Relaxed structures: Fm-3m La(111) on R-3m Bi2Te2S(0001)

4 cells of La(111) on 3 of Bi2Te2S(0001), with [1-10] along [10-10]; the film is strained by −0.7% and −0.7% in the plane and +1.1% along its normal. The learned potential PET-MAD placed the film on the substrate, for up to three pairs of terminations. DFT then relaxed up to 6 Å on each side of the interface, with the rest of the substrate held and the rest of the film rigid, and the same atoms of each slab alone.

The interface (Bi18La16S9Te18), relaxed in r2SCAN+rVV10:
61
Lattice="0 7.3771 0 -6.3888 -3.6886 0 0 0 53.76" pbc="T T F"
Te -6.383 -3.685 7.036
Te -4.253 0.003 7.036
Te -2.124 3.692 7.036
Bi -4.254 -2.454 8.807
Bi -6.384 1.235 8.807
Bi -2.124 1.235 8.807
S -6.384 -1.227 10.55
S -2.125 -1.227 10.55
S -4.254 2.462 10.55
Bi -4.259 0 12.274
Bi 0 0 12.274
Bi -2.13 3.689 12.274
Te -4.259 -2.459 14.051
Te -2.13 1.23 14.051
Te 0 4.918 14.051
Te -2.13 -1.23 17.23
Te -4.259 2.459 17.23
Te 0 2.459 17.23
Bi -4.259 0 19.008
Bi 0 0 19.008
Bi -2.13 3.689 19.008
S -4.259 -2.459 20.738
S -2.13 1.23 20.738
S 0 4.918 20.738
Bi -2.13 -1.23 22.468
Bi -4.259 2.459 22.468
Bi 0 2.459 22.468
Te -4.259 0 24.245
Te 0 0 24.245
Te -2.13 3.689 24.245
Te -4.259 -2.459 27.424
Te -2.13 1.23 27.424
Te 0 4.918 27.424
Bi -2.13 -1.23 29.201
Bi -4.259 2.459 29.201
Bi 0 2.459 29.201
S -6.303 -3.637 30.845
S -2.043 3.739 30.821
S -4.451 -0.115 31.175
Bi -4.569 -2.51 32.608
Bi -0.2 4.621 32.599
Bi -0.996 1.833 33.489
Te -4.583 2.367 34.799
Te -2.363 5.865 34.835
Te -0.132 2.391 36.268
La -3.685 0.298 37.082
La -3.717 4.124 37.341
La -0.335 5.706 37.325
La -0.667 1.984 39.19
La -2.695 5.791 40.405
La -5.841 0.376 40.948
La -3.058 2.093 40.912
La -5.857 3.711 41.013
La -4.836 -1.647 43.964
La -1.642 0.198 43.964
La -4.836 2.042 43.964
La -1.642 3.886 43.964
La -3.784 0.198 46.807
La -0.589 2.042 46.807
La -3.784 3.887 46.807
La -0.589 5.731 46.807

The strained slab of Fm-3m La(111) alone (La16), relaxed in r2SCAN+rVV10:
16
Lattice="0 7.3771 0 -6.3888 -3.6886 0 0 0 22.4" pbc="T T F"
La -3.71 0.275 6.937
La -3.722 3.966 6.875
La -0.498 5.793 6.944
La -0.507 2.116 6.954
La -5.76 0.259 9.807
La -2.561 2.155 9.773
La -5.73 3.959 9.778
La -2.546 5.822 9.765
La -4.767 -1.544 12.851
La -1.573 0.3 12.851
La -4.767 2.144 12.851
La -1.573 3.989 12.851
La -3.715 0.301 15.694
La -0.52 2.145 15.694
La -3.715 3.989 15.694
La -0.52 5.833 15.694
